Relaxed structures from a DFT study of the reaction Si2H6* → SiH3SiH2* + H* on Si-terminated tetragonal MoSi2(112) precovered with 19.4 Mo per nm²

They can include metastable forms and reference structures, such as a clean host or a free molecule. Learned potentials proposed many of the starting structures, and made any amorphous part.

A slab (Mo48Si60), relaxed in rev-vdW-DF2 with the first 48 atoms held:
108
Lattice="12.8556 0 0 -3.222 9.6417 0 0 0 30" pbc="T T F"
Si 3.178 3.18 6
Si 9.606 3.18 6
Si -0.039 6.394 6
Si 6.389 6.394 6
Si 3.172 9.608 6
Si 9.6 9.608 6
Si 5.609 2.397 6.673
Si 12.036 2.397 6.673
Si 2.392 5.611 6.673
Si 8.82 5.611 6.673
Si -0.825 8.825 6.673
Si 5.603 8.825 6.673
Mo 1.581 1.583 7.321
Mo 8.009 1.583 7.321
Mo 4.793 4.797 7.321
Mo 11.22 4.797 7.321
Mo 1.576 8.011 7.321
Mo 8.004 8.011 7.321
Si 3.982 0.769 7.968
Si 10.41 0.769 7.968
Si 0.765 3.983 7.968
Si 7.193 3.983 7.968
Si 3.977 7.197 7.968
Si 10.404 7.197 7.968
Si 3.196 3.199 8.641
Si 9.624 3.199 8.641
Si -0.02 6.413 8.641
Si 6.407 6.413 8.641
Si 3.191 9.627 8.641
Si 9.619 9.627 8.641
Mo 5.597 2.385 9.289
Mo 12.024 2.385 9.289
Mo 2.38 5.599 9.289
Mo 8.808 5.599 9.289
Mo -0.836 8.813 9.289
Mo 5.591 8.813 9.289
Si 1.57 1.571 9.937
Si 7.997 1.571 9.937
Si 4.781 4.785 9.937
Si 11.209 4.785 9.937
Si 1.564 7.999 9.937
Si 7.992 7.999 9.937
Si 4 0.787 10.609
Si 10.428 0.787 10.609
Si 0.784 4.001 10.609
Si 7.212 4.001 10.609
Si 3.995 7.215 10.609
Si 10.423 7.215 10.609
Mo 3.196 3.195 11.273
Mo 9.607 3.185 11.267
Mo -0.026 6.413 11.277
Mo 6.399 6.402 11.265
Mo 3.179 9.611 11.264
Mo 9.609 9.615 11.276
Si 5.591 2.367 11.934
Si 12.01 2.373 11.923
Si 2.381 5.6 11.936
Si 8.798 5.587 11.92
Si -0.848 8.817 11.945
Si 5.596 8.804 11.926
Si 8.025 1.573 12.544
Si 11.216 4.813 12.534
Si 1.574 1.609 12.562
Si 4.821 4.8 12.558
Si 1.581 8.035 12.568
Si 8.021 8.024 12.575
Mo 0.754 4.014 13.147
Mo 10.441 0.775 13.241
Mo 7.213 3.978 13.226
Mo 4.017 7.209 13.245
Mo 10.432 7.213 13.227
Mo 3.975 0.804 13.262
Si 3.242 3.23 13.909
Si 9.581 3.17 13.95
Si -0.018 6.422 13.928
Si 6.442 6.412 13.889
Si 3.215 9.584 13.89
Si 9.613 9.637 14.004
Si 12.027 2.46 14.593
Si 8.77 5.597 14.579
Si 5.622 2.316 14.71
Si 2.563 5.687 14.674
Si 5.598 8.716 14.71
Si -0.78 8.866 14.699
Mo 8.081 1.498 15.1
Mo 1.6 1.797 15.13
Mo 4.99 4.8 15.149
Mo 11.126 4.827 15.123
Mo 8.054 7.981 15.187
Mo 1.661 8.063 15.165
Mo 0.679 4.456 15.862
Mo 10.559 0.714 16.047
Mo -2.324 7.258 16.024
Mo 7.326 3.818 16.126
Mo 3.78 0.945 16.18
Mo 4.01 7.189 16.28
Mo 0.539 0.064 16.602
Mo 6.227 0.417 16.57
Mo 2.993 3.835 16.57
Mo 6.411 6.601 16.61
Mo 9.895 3.086 16.721
Mo -0.518 2.542 17.123
Mo 8.792 5.618 17.093
Mo -0.172 8.266 17.194
Mo 5.268 9.263 17.183
Mo 5.139 2.956 17.26
Mo 1.502 6.45 17.259
Mo -1.138 5.459 17.528
